Relaxed surfaces of Sr2AlRhO6 (Fm-3m)

Miller indices refer to the conventional cell with roughly a = 7.7 Å. A slab's termination, or an adsorbate's site, needn't be the most stable one. Unless it was free, the lattice is the bulk crystal's, which may come from another functional.

A (100) slab (6 Al, 36 O, 6 Rh and 12 Sr atoms), relaxed in PBEsol with the first 20 atoms held:
60
Lattice="5.4126 0 0 0 10.8251 0 0 0 24.998" pbc="T T F"
O 2.706 2.706 11.527
O 2.706 8.119 11.527
O 0 0 11.587
Sr 2.706 0 11.557
Sr 0 2.706 11.557
O 0 5.413 11.587
Sr 2.706 5.413 11.557
Sr 0 8.119 11.557
Al 0 0 13.471
O 1.332 1.332 13.471
O 4.081 1.332 13.471
Rh 2.706 2.706 13.471
O 1.332 4.081 13.471
O 4.081 4.081 13.471
Al 0 5.413 13.471
O 1.332 6.745 13.471
O 4.081 6.745 13.471
Rh 2.706 8.119 13.471
O 1.332 9.493 13.471
O 4.081 9.493 13.471
O 0 0 7.668
O 2.706 2.706 7.698
O 0 5.413 7.668
O 2.706 8.118 7.698
Sr 2.706 0 7.889
Sr 0 2.706 7.891
Sr 2.706 5.412 7.889
Sr 0 8.118 7.891
Rh 0 0 9.632
O 1.373 1.372 9.634
O 4.04 1.372 9.634
Al 2.706 2.706 9.565
O 1.373 4.04 9.634
O 4.04 4.04 9.634
Rh 0 5.412 9.632
O 1.373 6.785 9.634
O 4.04 6.785 9.634
Al 2.706 8.119 9.565
O 1.373 9.453 9.634
O 4.04 9.453 9.634
O 0 0 15.402
O 2.706 2.706 15.402
O 0 5.413 15.402
O 2.706 8.119 15.402
Sr 2.706 0 15.459
Sr 0 2.706 15.459
Sr 2.706 5.412 15.459
Sr 0 8.118 15.459
Al 2.706 2.706 17.205
Al 2.706 8.119 17.205
Rh 0 0 17.284
O 1.377 1.377 17.326
O 4.036 1.377 17.326
O 1.377 4.036 17.326
O 4.036 4.036 17.326
Rh 0 5.412 17.284
O 1.377 6.789 17.326
O 4.036 6.789 17.326
O 1.377 9.449 17.326
O 4.036 9.449 17.326

A (110) slab (8 Al, 48 O, 8 Rh and 16 Sr atoms), relaxed in PBEsol:
80
Lattice="9.3748 0 0 -3.1249 8.8387 0 0 0 26.2674" pbc="T T F"
O 0.835 1.177 7.791
O 2.29 3.242 7.791
O 3.96 5.597 7.791
O 5.415 7.661 7.791
Rh 0 0 8.837
O 7.658 1.217 8.812
O 4.842 3.202 8.812
Rh 3.125 4.419 8.837
O 1.408 5.637 8.812
O -1.408 7.621 8.812
Sr 3.009 1.187 9.139
Sr 0.116 3.232 9.139
Sr 6.134 5.607 9.139
Sr 3.241 7.651 9.139
Al 6.25 2.21 9.322
Al 0 6.629 9.322
O 5.432 1.05 10.317
O 7.067 3.369 10.317
O -0.818 5.47 10.317
O 0.818 7.788 10.317
O 0.784 1.105 10.414
O 2.341 3.314 10.414
O 3.909 5.525 10.414
O 5.466 7.733 10.414
Rh 4.687 0 11.789
O 3.101 1.125 11.766
Sr 7.874 1.061 11.795
Al 1.562 2.21 11.769
O 0.024 3.294 11.766
Sr 4.626 3.358 11.795
Rh -1.562 4.419 11.789
Sr 1.624 5.48 11.795
O 6.226 5.545 11.766
Al 4.687 6.629 11.769
O 3.149 7.713 11.766
Sr -1.624 7.778 11.795
O 0.797 1.125 13.111
O 2.328 3.295 13.111
O 3.922 5.544 13.111
O 5.453 7.714 13.111
O 5.485 1.124 13.156
O 7.015 3.295 13.156
O -0.765 5.544 13.156
O 0.765 7.714 13.156
Rh 0 0 14.479
Sr 3.186 1.061 14.472
O 7.788 1.125 14.502
Al 6.25 2.21 14.499
O 4.712 3.294 14.502
Sr -0.061 3.358 14.472
Rh 3.125 4.419 14.479
O 1.538 5.545 14.502
Sr 6.311 5.48 14.472
Al 0 6.629 14.499
O -1.538 7.713 14.502
Sr 3.064 7.778 14.472
O 5.471 1.105 15.854
O 7.028 3.314 15.854
O -0.779 5.525 15.854
O 0.779 7.733 15.854
O 0.745 1.05 15.951
O 2.38 3.369 15.951
O 3.87 5.47 15.951
O 5.505 7.788 15.951
Al 1.563 2.21 16.945
Al 4.687 6.629 16.945
Sr 7.696 1.187 17.128
Sr 4.803 3.232 17.128
Sr 1.446 5.607 17.128
Sr -1.446 7.651 17.128
Rh 4.687 0 17.43
Rh -1.562 4.419 17.43
O 2.97 1.217 17.455
O 0.154 3.202 17.455
O 6.095 5.637 17.455
O 3.279 7.621 17.455
O 5.522 1.177 18.476
O 6.977 3.242 18.476
O -0.727 5.597 18.476
O 0.727 7.661 18.476

A (210) slab (12 Al, 72 O, 12 Rh and 24 Sr atoms), relaxed in PBEsol with the first 60 atoms held:
120
Lattice="9.3748 0 0 3.1249 13.9752 0 0 0 26.5655" pbc="T T F"
Al 3.125 1.398 11.15
O 2.356 3.117 11.15
O 7.043 3.15 11.123
Rh 1.562 4.891 11.15
O 10.144 6.665 11.15
Al 9.375 8.385 11.15
O 3.918 10.137 11.123
O 8.606 10.105 11.15
Rh 7.812 11.879 11.15
O 7.019 13.653 11.15
O 5.456 6.633 11.177
O 11.706 13.62 11.177
O 4.663 2.085 11.992
Sr 9.375 2.096 12.006
O 3.149 5.601 12.019
Sr 7.812 5.59 12.006
Sr 6.25 9.084 12.006
O 10.913 9.073 11.992
Sr 4.687 12.578 12.006
O 9.399 12.589 12.019
O 2.356 1.054 12.835
O 8.606 8.041 12.835
O 7.043 1.021 12.862
Rh 6.25 2.795 12.862
O 10.144 4.536 12.888
O 5.456 4.569 12.862
Al 4.687 6.289 12.862
O 3.918 8.008 12.862
Rh 3.125 9.783 12.862
O 7.019 11.524 12.888
O 11.706 11.557 12.862
Al 10.937 13.276 12.862
Sr 4.687 0 13.717
Sr 3.125 3.494 13.717
O 7.837 3.505 13.731
Sr 1.562 6.988 13.717
O 6.225 6.977 13.704
O 4.712 10.492 13.731
Sr 9.375 10.481 13.717
O 12.475 13.964 13.704
O 3.918 5.945 14.546
O 10.168 12.932 14.546
Rh 1.562 0.699 14.573
O 5.456 2.44 14.6
O 0.769 2.473 14.573
Al 9.375 4.193 14.573
O 8.606 5.912 14.573
Rh 7.812 7.686 14.573
O 2.332 9.428 14.6
O 7.019 9.461 14.573
Al 6.25 11.18 14.573
O 5.481 12.9 14.573
O 3.149 1.408 15.442
Sr 7.812 1.398 15.429
O 1.538 4.88 15.416
Sr 6.25 4.891 15.429
Sr 4.687 8.385 15.429
O 9.399 8.396 15.442
Sr 3.125 11.879 15.429
O 7.788 11.868 15.416
O 1.029 0.461 7.83
O 7.279 7.449 7.83
O 4.674 6.286 8.623
O 10.924 13.274 8.623
Sr 1.639 2.684 8.804
Sr 9.34 6.421 8.804
Sr 7.889 9.671 8.804
Sr 6.215 13.409 8.804
O 8.467 1.899 9.196
O 7.056 5.045 9.194
O 5.342 8.886 9.196
O 3.931 12.032 9.194
Rh 6.199 6.969 9.252
Rh 12.449 13.956 9.252
O 3.863 1.728 9.426
O 2.295 5.219 9.402
O 10.112 8.715 9.426
O 8.545 12.206 9.402
Al 7.88 3.526 9.658
Al 4.755 10.513 9.658
O 9.401 4.207 10.143
O 6.276 11.195 10.143
Sr 6.234 0.623 10.307
Sr 4.622 4.234 10.306
Sr 3.109 7.61 10.307
Sr 10.872 11.222 10.305
O 1.53 0.684 10.355
O 7.78 7.672 10.355
Al 4.781 2.134 16.186
Al 11.03 9.122 16.186
O 5.324 0.375 16.33
O 3.834 3.717 16.336
O 8.548 3.826 16.296
O 2.199 7.362 16.33
O 10.084 10.704 16.336
O 5.423 10.813 16.296
O 0.913 0.407 16.393
Rh 3.093 5.57 16.355
O 7.163 7.394 16.393
Rh 9.343 12.558 16.355
O 4.705 6.297 17.004
O 10.955 13.284 17.004
Sr 1.482 2.889 17.093
Sr 9.396 6.168 17.089
Sr 7.732 9.877 17.093
Sr 6.271 13.155 17.089
O 6.202 2.776 17.223
O 3.077 9.764 17.223
Al 6.107 6.928 17.758
Al 12.357 13.915 17.758
O 2.249 5.194 17.918
O 8.499 12.182 17.918
Rh 7.809 3.501 18.023
Rh 4.684 10.489 18.023
O 8.787 1.657 18.09
O 7.087 5.443 18.09
O 5.662 8.645 18.09
O 3.962 12.431 18.09
O 9.241 4.129 18.89
O 6.116 11.116 18.89

A (331) slab (6 Al, 36 O, 6 Rh and 12 Sr atoms, net moment 0.2 μB), relaxed in PBEsol with the first 21 atoms held:
60
Lattice="5.4126 0 0 2.7063 11.7964 0 0 0 26.8555" pbc="T T F"
Al 2.706 1.863 11.672
Sr 0 0 12.111
O 2.706 0.029 12.104
O 4.081 5.903 12.131
O 6.745 5.903 12.131
Rh 5.413 9.934 12.55
O 1.374 2.168 12.968
O 4.038 2.168 12.968
O 5.413 8.042 12.996
Sr 2.706 8.071 12.989
Al 5.413 6.209 13.428
Sr 2.706 4.346 13.867
O 5.413 4.375 13.86
O 4.038 10.249 13.887
O 6.787 10.249 13.887
Rh 5.413 2.483 14.306
Sr 2.706 0.621 14.745
O 4.081 6.514 14.724
O 6.745 6.514 14.724
O 5.413 0.592 14.752
Al 2.706 10.555 15.184
O 1.404 0.919 7.787
O 4.009 0.919 7.787
O 5.413 3.013 8.643
Sr 2.706 3.076 8.638
Rh 5.413 1.194 8.878
O 2.706 10.822 9.225
O 1.357 5.248 9.503
O 4.056 5.248 9.503
Sr 5.413 11.313 9.463
O 2.706 7.565 10.118
Al 2.706 9.343 10.16
O 1.365 1.454 10.377
O 4.047 1.454 10.377
Sr 5.413 7.222 10.407
Rh 2.706 5.577 10.7
Sr 5.413 3.666 11.148
O 2.706 3.685 11.188
O 4.118 9.584 11.15
O 6.707 9.584 11.15
Sr 5.413 8.827 15.429
O 1.291 2.824 15.729
O 4.121 2.824 15.729
O 2.706 8.715 15.701
Rh 2.706 6.791 16.138
Sr 5.413 5.097 16.338
O 4.06 10.92 16.514
O 6.765 10.92 16.514
Al 2.706 3.071 16.697
O 2.706 4.83 16.757
Sr 5.413 1.143 17.317
O 2.706 1.583 17.634
O 4.031 7.109 17.589
O 6.795 7.109 17.589
Rh 5.413 11.383 18.042
Al 5.413 7.802 18.211
Sr 2.706 9.563 18.18
O 5.413 9.426 18.626
O 3.962 11.613 19.062
O 6.864 11.613 19.062

A (100) slab (12 Al, 72 O, 12 Rh and 24 Sr atoms, net moment 1.5 μB), relaxed in PBEsol:
120
Lattice="5.4126 0 0 0 21.6502 0 0 0 26.9415" pbc="T T F"
O 0 0.199 7.714
O 0 5.421 7.703
O 2.706 7.808 7.689
O 2.706 2.614 7.767
Sr 2.706 0.123 7.929
Sr 2.706 5.362 7.916
Sr 0 7.969 7.851
Sr 0 2.698 7.959
O 1.307 9.511 9.404
O 4.106 9.511 9.404
Al 2.706 8.219 9.464
O 1.38 14.88 9.545
O 4.033 14.88 9.545
O 1.451 20.22 9.489
O 3.961 20.22 9.489
Al 2.706 2.678 9.628
O 1.368 4.024 9.631
O 4.044 4.024 9.631
Rh 0 10.931 9.624
O 1.387 12.276 9.648
O 4.025 12.276 9.648
Rh 0 21.54 9.594
Rh 0 5.411 9.667
O 1.359 6.794 9.706
O 4.053 6.794 9.706
Rh 0 16.212 9.699
O 1.361 1.311 9.758
O 4.052 1.311 9.758
Al 2.706 13.594 9.751
O 1.368 17.594 9.752
O 4.044 17.594 9.752
Al 2.706 18.874 9.839
O 2.706 8.309 11.401
Sr 2.706 10.848 11.443
O 2.706 2.797 11.531
Sr 0 8.13 11.515
O 0 10.733 11.495
Sr 0 13.538 11.515
O 2.706 13.657 11.549
Sr 0 2.686 11.586
O 0 5.315 11.605
Sr 2.706 5.414 11.565
O 0 16.087 11.58
Sr 2.706 16.238 11.564
Sr 0 18.903 11.561
O 2.706 19.025 11.632
O 0 21.411 11.585
Sr 2.706 21.634 11.594
O 1.338 6.786 13.313
O 4.075 6.786 13.313
O 1.331 1.314 13.385
O 4.081 1.314 13.385
Rh 2.706 8.167 13.361
Al 0 10.851 13.429
O 1.323 12.157 13.365
O 4.089 12.157 13.365
Rh 2.706 2.706 13.471
Al 0 5.451 13.474
O 1.317 9.537 13.475
O 4.096 9.537 13.475
Rh 2.706 13.531 13.471
Al 0 16.212 13.513
O 1.317 17.526 13.467
O 4.096 17.526 13.467
Al 0 21.612 13.468
O 1.331 4.098 13.556
O 4.081 4.098 13.556
O 1.323 14.906 13.577
O 4.089 14.906 13.577
Rh 2.706 18.895 13.581
O 1.338 20.277 13.628
O 4.075 20.277 13.628
O 0 0.098 15.336
Sr 2.706 5.429 15.347
O 2.706 8.038 15.31
Sr 2.706 -0.001 15.376
O 2.706 2.615 15.41
Sr 0 2.727 15.356
O 0 5.652 15.357
Sr 0 8.16 15.381
Sr 2.706 10.825 15.377
O 0 10.976 15.361
O 2.706 13.406 15.392
Sr 0 13.525 15.427
O 0 16.33 15.446
Sr 0 18.933 15.427
Sr 2.706 16.215 15.499
O 2.706 18.754 15.54
Al 2.706 8.189 17.102
O 1.361 4.102 17.184
O 4.052 4.102 17.184
O 1.368 9.469 17.19
O 4.044 9.469 17.19
Rh 0 10.851 17.243
Al 2.706 13.469 17.191
O 1.359 20.269 17.235
O 4.053 20.269 17.235
Rh 0 0.002 17.274
O 1.368 1.388 17.31
O 4.044 1.388 17.31
Al 2.706 2.735 17.313
Rh 0 5.523 17.347
O 1.387 14.787 17.294
O 4.025 14.787 17.294
Rh 0 16.132 17.318
O 1.38 12.183 17.396
O 4.033 12.183 17.396
O 1.451 6.843 17.452
O 3.961 6.843 17.452
O 1.307 17.552 17.538
O 4.106 17.552 17.538
Al 2.706 18.844 17.478
Sr 2.706 0.051 19.026
Sr 0 2.714 18.983
Sr 2.706 5.289 19.012
Sr 0 19.094 19.09
O 2.706 2.799 19.175
O 0 5.214 19.228
O 0 21.642 19.239
O 2.706 19.255 19.252
